Relaxed surfaces of Nd2Ga2Se (R-3m)

Miller indices refer to the conventional cell with roughly a = 4.2 Å, c = 23.4 Å. A slab's termination, or an adsorbate's site, needn't be the most stable one. Unless it was free, the lattice is the bulk crystal's, which may come from another functional.

A (01-15) slab (6 Ga, 6 Nd and 3 Se atoms), relaxed in RPBE:
15
Lattice="4.2856 0 0 2.1428 10.0425 0 0 0 22.0187" pbc="T T F"
Ga 4.287 3.452 7.714
Se 4.286 7.792 7.988
Nd 2.143 5.614 8.11
Ga 2.144 2.25 8.298
Nd 2.143 9.953 8.352
Ga 2.143 1.035 10.616
Nd 4.286 3.273 10.943
Se 2.143 5.47 11.009
Nd 4.285 7.668 11.076
Ga 2.143 9.906 11.402
Nd 2.142 0.987 13.667
Ga 2.142 8.691 13.721
Nd 2.143 5.326 13.909
Se 4.285 3.149 14.031
Ga 4.285 7.489 14.304

A (01-15) slab with H added as an adsorbate (12 Ga, 1 H, 12 Nd and 6 Se atoms), relaxed in RPBE with the first 16 atoms held:
31
Lattice="8.5712 0 0 2.1428 10.0425 0 0 0 22.0187" pbc="T T F"
Ga 4.287 3.452 6.464
Ga 8.572 3.452 6.464
Se 4.286 7.792 6.738
Se 8.572 7.792 6.738
Nd 2.143 5.614 6.86
Nd 6.429 5.614 6.86
Ga 2.144 2.25 7.048
Ga 6.429 2.25 7.048
Nd 2.143 9.953 7.102
Nd 6.429 9.953 7.102
Ga 2.143 1.035 9.366
Ga 6.429 1.035 9.366
Nd 4.286 3.273 9.693
Nd 8.571 3.273 9.693
Se 2.143 5.47 9.759
Se 6.428 5.47 9.759
Nd 4.288 7.694 9.851
Nd 8.569 7.695 9.855
Ga 6.429 9.913 10.109
Ga 2.145 9.92 10.17
Nd 2.187 0.978 12.425
Nd 6.388 0.974 12.429
Ga 6.425 8.534 12.359
Ga 2.146 8.725 12.52
Nd 2.131 5.3 12.653
Nd 6.441 5.333 12.672
Se 8.561 3.12 12.78
Se 4.299 3.188 12.757
Ga 4.245 7.424 13.09
Ga 8.612 7.436 13.098
H 4.284 0.021 13.239

A (01-15) slab with H added as an adsorbate (12 Ga, 1 H, 12 Nd and 6 Se atoms), relaxed in RPBE with the first 16 atoms held:
31
Lattice="8.5712 0 0 2.1428 10.0425 0 0 0 22.0187" pbc="T T F"
Ga 4.287 3.452 6.464
Ga 8.572 3.452 6.464
Se 4.286 7.792 6.738
Se 8.572 7.792 6.738
Nd 2.143 5.614 6.86
Nd 6.429 5.614 6.86
Ga 2.144 2.25 7.048
Ga 6.429 2.25 7.048
Nd 2.143 9.953 7.102
Nd 6.429 9.953 7.102
Ga 2.143 1.035 9.366
Ga 6.429 1.035 9.366
Nd 4.286 3.273 9.693
Nd 8.571 3.273 9.693
Se 2.143 5.47 9.759
Se 6.428 5.47 9.759
Nd 4.285 7.661 9.795
Nd 8.571 7.676 9.828
Ga 2.149 9.902 10.175
Ga 6.423 9.904 10.175
Nd 2.136 1.042 12.419
Nd 6.44 1.054 12.407
Ga 2.071 8.804 12.593
Ga 6.502 8.803 12.583
Nd 2.19 5.388 12.673
Nd 6.381 5.385 12.672
Se 4.28 3.181 12.78
Se 8.576 3.252 12.774
Ga 4.287 7.69 12.852
Ga 8.57 7.457 13.09
H 4.287 6.294 13.878
